Relaxed surfaces of TmCuW2O8 (P2/c)

Miller indices refer to the conventional cell with roughly a = 5.0 Å, b = 5.8 Å, c = 10.9 Å, beta = 113.8°. A slab's termination, or an adsorbate's site, needn't be the most stable one. Unless it was free, the lattice is the bulk crystal's, which may come from another functional.

A (010) slab with H added as an adsorbate (4 Cu, 1 H, 32 O, 4 Tm and 8 W atoms, net moment 1 μB), relaxed in RPBE with the first 30 atoms held:
49
Lattice="5.0662 0 0 -0.3437 10.0301 0 0 0 25.9045" pbc="T T F"
O 2.057 6.073 6.321
O -0.039 8.972 6.321
O 1.998 1.266 6.452
O 0.363 3.749 6.452
Cu 3.714 2.508 6.861
Tm 3.542 7.523 7.244
W 1.086 0.136 7.448
W 1.275 4.879 7.448
O 4.651 1.091 8.042
O 2.776 3.924 8.042
O 4.837 5.999 8.001
O 2.247 9.046 8.001
O 2.419 6.263 9.014
O 4.665 8.782 9.014
O 2.065 0.994 9.353
O 0.296 4.021 9.353
W 3.787 5.087 9.671
W 3.297 9.958 9.671
Cu 1.009 7.523 10.168
O 4.508 1.072 10.75
Tm 1.181 2.508 10.749
O 2.919 3.943 10.75
O 4.445 6.324 10.856
O 2.638 8.722 10.856
O 2.084 1.309 12.548
O 0.277 3.707 12.548
O 1.803 6.087 12.655
Tm 3.542 7.523 12.656
O 0.214 8.958 12.655
Cu 3.714 2.508 13.237
W 1.487 0.017 13.744
W 0.943 4.937 13.726
O 2.684 9.025 14.001
O 4.439 6.018 14.063
O 2.331 3.793 14.398
O 0.036 1.254 14.456
O 2.462 0.97 15.437
O -0.061 4.092 15.439
O 1.984 6.147 15.358
O 0.167 9.021 15.359
W 4.172 0.144 15.942
W 3.497 5.229 15.947
Tm 1.308 2.596 16.159
Cu 0.998 7.567 16.453
O 4.363 6.409 16.961
O 2.833 8.792 16.986
O 2.739 4.035 17.093
O 4.858 1.239 17.181
H 3.413 8.052 17.267

A (010) slab with H added as an adsorbate (4 Cu, 1 H, 32 O, 4 Tm and 8 W atoms, net moment 1 μB), relaxed in RPBE with the first 30 atoms held:
49
Lattice="5.0662 0 0 -0.3437 10.0301 0 0 0 25.9045" pbc="T T F"
O 2.057 6.073 6.321
O -0.039 8.972 6.321
O 1.998 1.266 6.452
O 0.363 3.749 6.452
Cu 3.714 2.508 6.861
Tm 3.542 7.523 7.244
W 1.086 0.136 7.448
W 1.275 4.879 7.448
O 4.651 1.091 8.042
O 2.776 3.924 8.042
O 4.837 5.999 8.001
O 2.247 9.046 8.001
O 2.419 6.263 9.014
O 4.665 8.782 9.014
O 2.065 0.994 9.353
O 0.296 4.021 9.353
W 3.787 5.087 9.671
W 3.297 9.958 9.671
Cu 1.009 7.523 10.168
O 4.508 1.072 10.75
Tm 1.181 2.508 10.749
O 2.919 3.943 10.75
O 4.445 6.324 10.856
O 2.638 8.722 10.856
O 2.084 1.309 12.548
O 0.277 3.707 12.548
O 1.803 6.087 12.655
Tm 3.542 7.523 12.656
O 0.214 8.958 12.655
Cu 3.714 2.508 13.237
W 0.912 4.957 13.724
W 1.397 0.087 13.767
O 4.424 6.037 14.053
O 2.689 9.02 14.129
O 0.061 1.284 14.417
O 2.297 3.806 14.402
O 2.529 1.06 15.352
O 4.915 4.045 15.406
O 1.909 6.102 15.391
O 0.214 9.03 15.351
W 3.563 9.793 15.857
W 3.388 5.107 15.979
Tm 1.204 2.519 16.109
Cu 0.632 7.379 16.313
O 4.259 6.23 17.032
O 2.622 3.922 17.117
O 2.78 8.919 17.126
O 4.914 1.097 17.198
H -0.001 0.669 18.055

A (010) slab with H added as an adsorbate (4 Cu, 1 H, 32 O, 4 Tm and 8 W atoms, net moment 1 μB), relaxed in RPBE with the first 30 atoms held:
49
Lattice="5.0662 0 0 -0.3437 10.0301 0 0 0 25.9045" pbc="T T F"
O 2.057 6.073 6.321
O -0.039 8.972 6.321
O 1.998 1.266 6.452
O 0.363 3.749 6.452
Cu 3.714 2.508 6.861
Tm 3.542 7.523 7.244
W 1.086 0.136 7.448
W 1.275 4.879 7.448
O 4.651 1.091 8.042
O 2.776 3.924 8.042
O 4.837 5.999 8.001
O 2.247 9.046 8.001
O 2.419 6.263 9.014
O 4.665 8.782 9.014
O 2.065 0.994 9.353
O 0.296 4.021 9.353
W 3.787 5.087 9.671
W 3.297 9.958 9.671
Cu 1.009 7.523 10.168
O 4.508 1.072 10.75
Tm 1.181 2.508 10.749
O 2.919 3.943 10.75
O 4.445 6.324 10.856
O 2.638 8.722 10.856
O 2.084 1.309 12.548
O 0.277 3.707 12.548
O 1.803 6.087 12.655
Tm 3.542 7.523 12.656
O 0.214 8.958 12.655
Cu 3.714 2.508 13.237
W 1.436 0.06 13.736
W 0.916 4.952 13.731
O 2.677 9.038 14.036
O 4.413 6.012 14.057
O 0.065 1.258 14.378
O 2.3 3.798 14.386
O 0.109 8.955 15.325
O 2.487 0.965 15.407
O 4.925 4.008 15.382
O 1.914 6.114 15.428
W 3.674 9.878 15.928
W 3.414 5.105 15.961
Tm 1.158 2.473 16.149
Cu 1.104 7.411 16.932
O 2.835 8.704 16.92
O 4.335 6.181 16.991
O 4.771 1.044 17.07
O 2.642 3.908 17.079
H 0.702 8.002 18.263

A (010) slab with H added as an adsorbate (4 Cu, 1 H, 32 O, 4 Tm and 8 W atoms, net moment 1 μB), relaxed in RPBE with the first 30 atoms held:
49
Lattice="5.0662 0 0 -0.3437 10.0301 0 0 0 25.9045" pbc="T T F"
O 2.057 6.073 6.321
O -0.039 8.972 6.321
O 1.998 1.266 6.452
O 0.363 3.749 6.452
Cu 3.714 2.508 6.861
Tm 3.542 7.523 7.244
W 1.086 0.136 7.448
W 1.275 4.879 7.448
O 4.651 1.091 8.042
O 2.776 3.924 8.042
O 4.837 5.999 8.001
O 2.247 9.046 8.001
O 2.419 6.263 9.014
O 4.665 8.782 9.014
O 2.065 0.994 9.353
O 0.296 4.021 9.353
W 3.787 5.087 9.671
W 3.297 9.958 9.671
Cu 1.009 7.523 10.168
O 4.508 1.072 10.75
Tm 1.181 2.508 10.749
O 2.919 3.943 10.75
O 4.445 6.324 10.856
O 2.638 8.722 10.856
O 2.084 1.309 12.548
O 0.277 3.707 12.548
O 1.803 6.087 12.655
Tm 3.542 7.523 12.656
O 0.214 8.958 12.655
Cu 3.714 2.508 13.237
W 1.439 0.062 13.734
W 0.922 4.953 13.734
O 4.411 6.007 14.041
O 2.672 9.038 14.041
O 0.063 1.24 14.387
O 2.298 3.774 14.388
O 2.497 0.988 15.393
O -0.135 4.028 15.394
O 1.913 6.103 15.369
O 0.104 8.942 15.371
W 3.413 5.141 15.941
W 3.671 9.906 15.941
Tm 1.181 2.509 16.146
O 4.31 6.275 16.934
O 2.773 8.774 16.935
Cu 1.007 7.525 16.97
O 4.777 1.066 17.076
O 2.651 3.951 17.076
H 1.017 7.516 18.485

A (010) slab (4 Cu, 32 O, 4 Tm and 8 W atoms), relaxed in RPBE with the first 30 atoms held:
48
Lattice="5.0662 0 0 -0.3437 10.0301 0 0 0 25.9045" pbc="T T F"
O 2.057 6.073 6.321
O -0.039 8.972 6.321
O 1.998 1.266 6.452
O 0.363 3.749 6.452
Cu 3.714 2.508 6.861
Tm 3.542 7.523 7.244
W 1.086 0.136 7.448
W 1.275 4.879 7.448
O 4.651 1.091 8.042
O 2.776 3.924 8.042
O 4.837 5.999 8.001
O 2.247 9.046 8.001
O 2.419 6.263 9.014
O 4.665 8.782 9.014
O 2.065 0.994 9.353
O 0.296 4.021 9.353
W 3.787 5.087 9.671
W 3.297 9.958 9.671
Cu 1.009 7.523 10.168
O 4.508 1.072 10.75
Tm 1.181 2.508 10.749
O 2.919 3.943 10.75
O 4.445 6.324 10.856
O 2.638 8.722 10.856
O 2.084 1.309 12.548
O 0.277 3.707 12.548
O 1.803 6.087 12.655
Tm 3.542 7.523 12.656
O 0.214 8.958 12.655
Cu 3.714 2.508 13.237
W 1.425 0.072 13.734
W 0.936 4.943 13.734
O 4.427 6.009 14.052
O 2.657 9.037 14.052
O 0.058 1.25 14.39
O 2.303 3.765 14.39
O 2.476 0.984 15.404
O -0.114 4.032 15.405
O 1.947 6.104 15.363
O 0.072 8.943 15.363
W 3.449 5.151 15.959
W 3.636 9.896 15.958
Tm 1.182 2.508 16.16
Cu 1.009 7.523 16.538
O 4.361 6.283 16.954
O 2.724 8.764 16.954
O 4.761 1.061 17.084
O 2.667 3.956 17.084

A (010) slab with OH added as an adsorbate (4 Cu, 1 H, 33 O, 4 Tm and 8 W atoms, net moment 0.9 μB), relaxed in r2SCAN with the first 30 atoms held:
50
Lattice="4.9784 0 0 -0.4873 9.8386 0 0 0 25.479" pbc="T T F"
O 1.935 5.918 6.259
O -0.177 8.84 6.259
O 2.001 1.313 6.436
O 0.244 3.607 6.436
Cu 3.612 2.46 6.791
Tm 3.368 7.379 7.143
W 1.087 0.166 7.393
W 1.158 4.753 7.393
O 4.647 5.879 7.889
O 2.09 8.879 7.889
O 4.57 1.104 8.007
O 2.654 3.815 8.007
O 2.255 6.138 8.899
O 4.482 8.62 8.899
O 2.015 0.959 9.224
O 0.231 3.96 9.224
W 3.625 4.988 9.544
W 3.112 9.77 9.544
Cu 0.879 7.379 10.087
Tm 1.123 2.46 10.558
O 4.397 1.059 10.669
O 2.827 3.86 10.669
O 4.291 6.242 10.679
O 2.446 8.516 10.679
O 2.045 1.323 12.3
O 0.2 3.597 12.3
O 1.664 5.978 12.31
O 0.095 8.78 12.31
Tm 3.368 7.379 12.421
Cu 3.612 2.46 12.892
W 1.268 0.133 13.446
W 0.974 4.787 13.438
O 4.361 5.885 13.748
O 2.362 8.856 13.741
O 4.727 1.088 13.916
O 2.502 3.828 13.88
O 1.928 5.985 15.004
O -0.206 8.712 14.973
O 2.159 0.939 15.13
O 0.08 3.938 15.089
W 3.493 5.065 15.502
W 3.218 9.632 15.513
Cu 0.853 7.355 16.047
Tm 1.048 2.494 16.456
O 4.348 6.229 16.511
O 2.356 8.457 16.506
O 4.436 0.93 16.645
O 2.834 3.844 16.586
O 0.743 2.918 18.343
H 0.484 2.991 19.256

A (010) slab (4 Cu, 32 O, 4 Tm and 8 W atoms), relaxed in r2SCAN with the first 30 atoms held:
48
Lattice="4.9784 0 0 -0.4873 9.8386 0 0 0 25.479" pbc="T T F"
O 1.935 5.918 6.259
O -0.177 8.84 6.259
O 2.001 1.313 6.436
O 0.244 3.607 6.436
Cu 3.612 2.46 6.791
Tm 3.368 7.379 7.143
W 1.087 0.166 7.393
W 1.158 4.753 7.393
O 4.647 5.879 7.889
O 2.09 8.879 7.889
O 4.57 1.104 8.007
O 2.654 3.815 8.007
O 2.255 6.138 8.899
O 4.482 8.62 8.899
O 2.015 0.959 9.224
O 0.231 3.96 9.224
W 3.625 4.988 9.544
W 3.112 9.77 9.544
Cu 0.879 7.379 10.087
Tm 1.123 2.46 10.558
O 4.397 1.059 10.669
O 2.827 3.86 10.669
O 4.291 6.242 10.679
O 2.446 8.516 10.679
O 2.045 1.323 12.3
O 0.2 3.597 12.3
O 1.664 5.978 12.31
O 0.095 8.78 12.31
Tm 3.368 7.379 12.421
Cu 3.612 2.46 12.892
W 1.379 0.069 13.435
W 0.866 4.85 13.435
O 4.261 5.878 13.754
O 2.476 8.88 13.754
O 0.007 1.218 14.078
O 2.237 3.702 14.082
O 1.839 6.026 14.972
O -0.081 8.735 14.972
O 2.4 0.961 15.088
O -0.156 3.96 15.089
W 3.334 5.088 15.586
W 3.404 9.675 15.585
Tm 1.127 2.464 15.835
Cu 0.88 7.382 16.191
O 4.248 6.235 16.543
O 2.489 8.53 16.544
O 4.668 1.005 16.717
O 2.557 3.924 16.721

A (010) slab (4 Cu, 32 O, 4 Tm and 8 W atoms), relaxed in HSE06+D4 with the first 30 atoms held:
48
Lattice="4.9784 0 0 -0.4873 9.8386 0 0 0 25.479" pbc="T T F"
O 1.935 5.918 6.259
O -0.177 8.84 6.259
O 2.001 1.313 6.436
O 0.244 3.607 6.436
Cu 3.612 2.46 6.791
Tm 3.368 7.379 7.143
W 1.087 0.166 7.393
W 1.158 4.753 7.393
O 4.647 5.879 7.889
O 2.09 8.879 7.889
O 4.57 1.104 8.007
O 2.654 3.815 8.007
O 2.255 6.138 8.899
O 4.482 8.62 8.899
O 2.015 0.959 9.224
O 0.231 3.96 9.224
W 3.625 4.988 9.544
W 3.112 9.77 9.544
Cu 0.879 7.379 10.087
Tm 1.123 2.46 10.558
O 4.397 1.059 10.669
O 2.827 3.86 10.669
O 4.291 6.242 10.679
O 2.446 8.516 10.679
O 2.045 1.323 12.3
O 0.2 3.597 12.3
O 1.664 5.978 12.31
O 0.095 8.78 12.31
Tm 3.368 7.379 12.421
Cu 3.612 2.46 12.892
W 1.386 0.067 13.415
W 0.859 4.852 13.415
O 4.261 5.872 13.738
O 2.476 8.886 13.738
O 0.032 1.205 14.064
O 2.214 3.715 14.064
O 1.838 6.005 14.943
O -0.079 8.753 14.943
O 2.409 0.959 15.057
O -0.163 3.96 15.057
W 3.32 5.07 15.555
W 3.416 9.688 15.555
Tm 1.123 2.46 15.789
Cu 0.879 7.379 16.209
O 4.192 6.194 16.538
O 2.544 8.564 16.538
O 4.669 1.016 16.676
O 2.555 3.903 16.676

A (010) slab with OH added as an adsorbate (4 Cu, 1 H, 33 O, 4 Tm and 8 W atoms, net moment 1 μB), relaxed in HSE06+D4 with the first 30 atoms held:
50
Lattice="4.9784 0 0 -0.4873 9.8386 0 0 0 25.479" pbc="T T F"
O 1.935 5.918 6.259
O -0.177 8.84 6.259
O 2.001 1.313 6.436
O 0.244 3.607 6.436
Cu 3.612 2.46 6.791
Tm 3.368 7.379 7.143
W 1.087 0.166 7.393
W 1.158 4.753 7.393
O 4.647 5.879 7.889
O 2.09 8.879 7.889
O 4.57 1.104 8.007
O 2.654 3.815 8.007
O 2.255 6.138 8.899
O 4.482 8.62 8.899
O 2.015 0.959 9.224
O 0.231 3.96 9.224
W 3.625 4.988 9.544
W 3.112 9.77 9.544
Cu 0.879 7.379 10.087
Tm 1.123 2.46 10.558
O 4.397 1.059 10.669
O 2.827 3.86 10.669
O 4.291 6.242 10.679
O 2.446 8.516 10.679
O 2.045 1.323 12.3
O 0.2 3.597 12.3
O 1.664 5.978 12.31
O 0.095 8.78 12.31
Tm 3.368 7.379 12.421
Cu 3.612 2.46 12.892
W 1.288 0.133 13.414
W 0.956 4.786 13.407
O 4.357 5.879 13.737
O 2.368 8.865 13.73
O 2.464 3.867 13.929
O 4.765 1.047 13.963
O 1.924 6.009 15.015
O -0.2 8.694 14.987
O 2.192 0.947 15.105
O 0.051 3.939 15.068
W 3.481 5.057 15.475
W 3.232 9.649 15.487
Cu 0.856 7.358 15.965
Tm 1.057 2.491 16.396
O 4.363 6.235 16.448
O 2.342 8.466 16.445
O 4.442 0.911 16.638
O 2.83 3.877 16.585
O 0.776 2.872 18.288
H 0.523 2.918 19.203

A (010) slab with CO added as an adsorbate (1 C, 8 Cu, 65 O, 8 Tm and 16 W atoms), relaxed in r2SCAN with the first 48 atoms held:
98
Lattice="-9.9568 0 0 -4.4911 -9.8386 0 0 0 25.479" pbc="T T F"
O -7.535 -3.919 6.26
O -2.556 -3.919 6.26
O -9.646 -1 6.26
O -4.668 -1 6.26
O -12.449 -8.525 6.435
O -7.471 -8.525 6.435
O -9.223 -6.233 6.435
O -4.245 -6.233 6.435
Cu -10.836 -7.379 6.791
Cu -5.858 -7.379 6.791
Tm -6.101 -2.46 7.143
Tm -1.123 -2.46 7.143
W -13.36 -9.673 7.392
W -8.382 -9.673 7.392
W -8.312 -5.085 7.392
W -3.333 -5.085 7.392
O -9.802 -3.961 7.886
O -4.824 -3.961 7.886
O -7.378 -0.958 7.886
O -2.4 -0.958 7.886
O -9.879 -8.736 8.006
O -4.9 -8.736 8.006
O -11.793 -6.022 8.006
O -6.815 -6.022 8.006
O -7.215 -3.699 8.9
O -2.236 -3.699 8.9
O -9.966 -1.22 8.9
O -4.988 -1.22 8.9
O -12.433 -8.88 9.223
O -7.455 -8.88 9.223
O -9.239 -5.878 9.223
O -4.26 -5.878 9.223
W -10.824 -4.85 9.543
W -5.845 -4.85 9.543
W -6.357 -0.07 9.543
W -1.379 -0.07 9.543
Cu -8.59 -2.46 10.085
Cu -3.612 -2.46 10.085
Tm -8.347 -7.379 10.557
Tm -3.368 -7.379 10.557
O -10.051 -8.781 10.668
O -5.072 -8.781 10.668
O -11.621 -5.977 10.668
O -6.643 -5.977 10.668
O -10.157 -3.597 10.677
O -5.178 -3.597 10.677
O -7.024 -1.323 10.677
O -2.046 -1.323 10.677
O -7.417 -8.558 12.303
O -12.372 -8.5 12.282
O -9.3 -6.259 12.282
O -4.299 -6.2 12.303
O -7.835 -3.87 12.301
O -9.347 -1.051 12.302
O -2.852 -3.813 12.36
Tm -6.117 -2.478 12.413
Tm -11.066 -2.442 12.412
O -4.373 -1.108 12.36
Cu -10.834 -7.382 12.778
Cu -5.858 -7.379 12.892
W -13.036 -9.762 13.43
W -8.637 -4.995 13.43
W -8.041 -9.81 13.455
W -3.675 -4.948 13.456
O -10.224 -3.948 13.75
O -6.958 -0.971 13.75
O -5.26 -3.954 13.789
O -1.965 -0.965 13.789
O -4.435 -8.571 14.029
O -7.283 -6.188 14.031
O -9.438 -8.701 14.102
O -12.237 -6.057 14.104
O -7.714 -3.891 14.956
O -2.704 -3.746 15.049
O -9.469 -1.029 14.957
O -11.996 -8.88 15.068
O -7.047 -8.884 15.118
O -9.68 -5.879 15.068
O -4.672 -5.875 15.118
O -4.52 -1.173 15.051
W -6.246 -4.872 15.601
W -11.127 -4.69 15.585
W -6.055 -0.23 15.584
W -0.98 -0.047 15.599
Tm -8.456 -7.447 15.799
Tm -13.217 -7.31 15.8
Cu -8.591 -2.459 16.212
Cu -3.605 -2.456 16.367
O -10.175 -3.567 16.53
O -7.006 -1.353 16.53
O -9.824 -8.895 16.744
O -4.686 -8.701 16.695
O -7.032 -6.057 16.696
O -11.851 -5.862 16.746
O -5.543 -3.741 16.682
O -1.683 -1.18 16.679
C -3.615 -2.463 18.181
O -3.616 -2.465 19.314

A (010) slab with CO added as an adsorbate (1 C, 8 Cu, 65 O, 8 Tm and 16 W atoms), relaxed in r2SCAN with the first 48 atoms held:
98
Lattice="-9.9568 0 0 -4.4911 -9.8386 0 0 0 25.479" pbc="T T F"
O -7.535 -3.919 6.26
O -2.556 -3.919 6.26
O -9.646 -1 6.26
O -4.668 -1 6.26
O -12.449 -8.525 6.435
O -7.471 -8.525 6.435
O -9.223 -6.233 6.435
O -4.245 -6.233 6.435
Cu -10.836 -7.379 6.791
Cu -5.858 -7.379 6.791
Tm -6.101 -2.46 7.143
Tm -1.123 -2.46 7.143
W -13.36 -9.673 7.392
W -8.382 -9.673 7.392
W -8.312 -5.085 7.392
W -3.333 -5.085 7.392
O -9.802 -3.961 7.886
O -4.824 -3.961 7.886
O -7.378 -0.958 7.886
O -2.4 -0.958 7.886
O -9.879 -8.736 8.006
O -4.9 -8.736 8.006
O -11.793 -6.022 8.006
O -6.815 -6.022 8.006
O -7.215 -3.699 8.9
O -2.236 -3.699 8.9
O -9.966 -1.22 8.9
O -4.988 -1.22 8.9
O -12.433 -8.88 9.223
O -7.455 -8.88 9.223
O -9.239 -5.878 9.223
O -4.26 -5.878 9.223
W -10.824 -4.85 9.543
W -5.845 -4.85 9.543
W -6.357 -0.07 9.543
W -1.379 -0.07 9.543
Cu -8.59 -2.46 10.085
Cu -3.612 -2.46 10.085
Tm -8.347 -7.379 10.557
Tm -3.368 -7.379 10.557
O -10.051 -8.781 10.668
O -5.072 -8.781 10.668
O -11.621 -5.977 10.668
O -6.643 -5.977 10.668
O -10.157 -3.597 10.677
O -5.178 -3.597 10.677
O -7.024 -1.323 10.677
O -2.046 -1.323 10.677
O -12.404 -8.516 12.292
O -7.429 -8.514 12.297
O -9.263 -6.251 12.308
O -4.287 -6.242 12.303
O -7.805 -3.873 12.31
O -2.818 -3.866 12.301
O -9.377 -1.066 12.302
O -4.401 -1.063 12.313
Tm -11.079 -2.463 12.427
Tm -6.109 -2.463 12.415
Cu -10.829 -7.388 12.906
Cu -5.866 -7.367 12.899
W -13.076 -9.767 13.423
W -8.102 -9.762 13.432
W -8.594 -5.001 13.443
W -3.616 -4.987 13.432
O -5.195 -3.952 13.746
O -7 -0.961 13.746
O -10.182 -3.971 13.76
O -2.021 -0.956 13.755
O -9.478 -8.628 14.073
O -4.496 -8.624 14.063
O -12.203 -6.141 14.081
O -7.216 -6.132 14.091
O -7.62 -3.797 14.963
O -2.639 -3.815 14.966
O -9.56 -1.106 14.966
O -4.575 -1.099 14.981
O -12.071 -8.888 15.072
O -7.077 -8.871 15.077
O -9.606 -5.881 15.113
O -4.639 -5.867 15.09
W -11.102 -4.756 15.586
W -6.122 -4.726 15.579
W -6.086 -0.176 15.571
W -1.092 -0.159 15.568
Tm -13.317 -7.369 15.825
Tm -8.323 -7.387 15.899
Cu -8.601 -2.462 16.19
Cu -3.594 -2.45 16.185
O -10.201 -3.603 16.549
O -5.203 -3.58 16.534
O -6.999 -1.319 16.535
O -2.007 -1.292 16.546
O -9.846 -8.828 16.709
O -4.814 -8.821 16.704
O -11.889 -5.917 16.721
O -6.901 -5.865 16.731
C -7.469 -8.322 18.259
O -7.158 -8.717 19.261

A (010) slab (8 Cu, 64 O, 8 Tm and 16 W atoms), relaxed in r2SCAN with the first 48 atoms held:
96
Lattice="-9.9568 0 0 -4.4911 -9.8386 0 0 0 25.479" pbc="T T F"
O -7.535 -3.919 6.26
O -2.556 -3.919 6.26
O -9.646 -1 6.26
O -4.668 -1 6.26
O -12.449 -8.525 6.435
O -7.471 -8.525 6.435
O -9.223 -6.233 6.435
O -4.245 -6.233 6.435
Cu -10.836 -7.379 6.791
Cu -5.858 -7.379 6.791
Tm -6.101 -2.46 7.143
Tm -1.123 -2.46 7.143
W -13.36 -9.673 7.392
W -8.382 -9.673 7.392
W -8.312 -5.085 7.392
W -3.333 -5.085 7.392
O -9.802 -3.961 7.886
O -4.824 -3.961 7.886
O -7.378 -0.958 7.886
O -2.4 -0.958 7.886
O -9.879 -8.736 8.006
O -4.9 -8.736 8.006
O -11.793 -6.022 8.006
O -6.815 -6.022 8.006
O -7.215 -3.699 8.9
O -2.236 -3.699 8.9
O -9.966 -1.22 8.9
O -4.988 -1.22 8.9
O -12.433 -8.88 9.223
O -7.455 -8.88 9.223
O -9.239 -5.878 9.223
O -4.26 -5.878 9.223
W -10.824 -4.85 9.543
W -5.845 -4.85 9.543
W -6.357 -0.07 9.543
W -1.379 -0.07 9.543
Cu -8.59 -2.46 10.085
Cu -3.612 -2.46 10.085
Tm -8.347 -7.379 10.557
Tm -3.368 -7.379 10.557
O -10.051 -8.781 10.668
O -5.072 -8.781 10.668
O -11.621 -5.977 10.668
O -6.643 -5.977 10.668
O -10.157 -3.597 10.677
O -5.178 -3.597 10.677
O -7.024 -1.323 10.677
O -2.046 -1.323 10.677
O -12.403 -8.516 12.299
O -7.424 -8.515 12.298
O -9.269 -6.242 12.299
O -4.292 -6.243 12.298
O -7.806 -3.859 12.306
O -2.827 -3.861 12.305
O -9.375 -1.06 12.306
O -4.397 -1.058 12.305
Tm -6.101 -2.459 12.419
Tm -1.123 -2.46 12.419
Cu -10.837 -7.378 12.893
Cu -5.858 -7.378 12.88
W -13.069 -9.771 13.432
W -8.09 -9.77 13.432
W -8.603 -4.987 13.432
W -3.625 -4.988 13.431
O -10.188 -3.961 13.752
O -5.21 -3.961 13.751
O -6.993 -0.959 13.752
O -2.015 -0.959 13.751
O -9.46 -8.621 14.077
O -4.482 -8.622 14.079
O -12.212 -6.138 14.077
O -7.233 -6.136 14.078
O -7.632 -3.815 14.969
O -2.654 -3.815 14.967
O -9.549 -1.105 14.968
O -4.571 -1.105 14.967
O -12.045 -8.878 15.087
O -7.067 -8.878 15.087
O -9.627 -5.88 15.087
O -4.649 -5.88 15.086
W -11.117 -4.755 15.582
W -6.138 -4.755 15.583
W -6.065 -0.165 15.583
W -1.087 -0.166 15.583
Tm -8.346 -7.379 15.833
Tm -3.37 -7.38 15.833
Cu -8.591 -2.46 16.186
Cu -3.612 -2.46 16.187
O -10.203 -3.608 16.539
O -5.223 -3.608 16.539
O -6.979 -1.312 16.539
O -2.002 -1.313 16.539
O -9.778 -8.84 16.717
O -4.801 -8.841 16.718
O -11.895 -5.918 16.717
O -6.914 -5.918 16.718

A (010) slab (8 Cu, 64 O, 8 Tm and 16 W atoms), relaxed in HSE06+D4 with the first 48 atoms held:
96
Lattice="-9.9568 0 0 -4.4911 -9.8386 0 0 0 25.479" pbc="T T F"
O -7.535 -3.919 6.26
O -2.556 -3.919 6.26
O -9.646 -1 6.26
O -4.668 -1 6.26
O -12.449 -8.525 6.435
O -7.471 -8.525 6.435
O -9.223 -6.233 6.435
O -4.245 -6.233 6.435
Cu -10.836 -7.379 6.791
Cu -5.858 -7.379 6.791
Tm -6.101 -2.46 7.143
Tm -1.123 -2.46 7.143
W -13.36 -9.673 7.392
W -8.382 -9.673 7.392
W -8.312 -5.085 7.392
W -3.333 -5.085 7.392
O -9.802 -3.961 7.886
O -4.824 -3.961 7.886
O -7.378 -0.958 7.886
O -2.4 -0.958 7.886
O -9.879 -8.736 8.006
O -4.9 -8.736 8.006
O -11.793 -6.022 8.006
O -6.815 -6.022 8.006
O -7.215 -3.699 8.9
O -2.236 -3.699 8.9
O -9.966 -1.22 8.9
O -4.988 -1.22 8.9
O -12.433 -8.88 9.223
O -7.455 -8.88 9.223
O -9.239 -5.878 9.223
O -4.26 -5.878 9.223
W -10.824 -4.85 9.543
W -5.845 -4.85 9.543
W -6.357 -0.07 9.543
W -1.379 -0.07 9.543
Cu -8.59 -2.46 10.085
Cu -3.612 -2.46 10.085
Tm -8.347 -7.379 10.557
Tm -3.368 -7.379 10.557
O -10.051 -8.781 10.668
O -5.072 -8.781 10.668
O -11.621 -5.977 10.668
O -6.643 -5.977 10.668
O -10.157 -3.597 10.677
O -5.178 -3.597 10.677
O -7.024 -1.323 10.677
O -2.046 -1.323 10.677
O -12.433 -8.552 12.265
O -7.455 -8.552 12.265
O -9.239 -6.206 12.265
O -4.26 -6.206 12.265
O -7.804 -3.854 12.322
O -2.825 -3.854 12.322
O -9.377 -1.066 12.322
O -4.399 -1.066 12.322
Tm -6.101 -2.46 12.413
Tm -1.123 -2.46 12.413
Cu -10.836 -7.379 12.864
Cu -5.858 -7.379 12.864
W -13.065 -9.778 13.42
W -8.087 -9.778 13.42
W -8.607 -4.98 13.42
W -3.629 -4.98 13.42
O -10.188 -3.964 13.739
O -5.21 -3.964 13.739
O -6.993 -0.955 13.739
O -2.014 -0.955 13.739
O -9.439 -8.631 14.061
O -4.461 -8.631 14.061
O -12.233 -6.127 14.061
O -7.254 -6.127 14.061
O -7.63 -3.834 14.951
O -2.651 -3.834 14.951
O -9.551 -1.085 14.951
O -4.572 -1.085 14.951
O -12.039 -8.876 15.051
O -7.061 -8.876 15.051
O -9.632 -5.881 15.051
O -4.654 -5.881 15.051
W -11.125 -4.771 15.555
W -6.147 -4.771 15.555
W -6.056 -0.148 15.555
W -1.077 -0.148 15.555
Tm -8.347 -7.379 15.787
Tm -3.368 -7.379 15.787
Cu -8.59 -2.46 16.212
Cu -3.612 -2.46 16.212
O -10.252 -3.65 16.541
O -5.274 -3.65 16.541
O -6.929 -1.27 16.541
O -1.95 -1.27 16.541
O -9.782 -8.818 16.674
O -4.803 -8.818 16.674
O -11.89 -5.94 16.674
O -6.912 -5.94 16.674
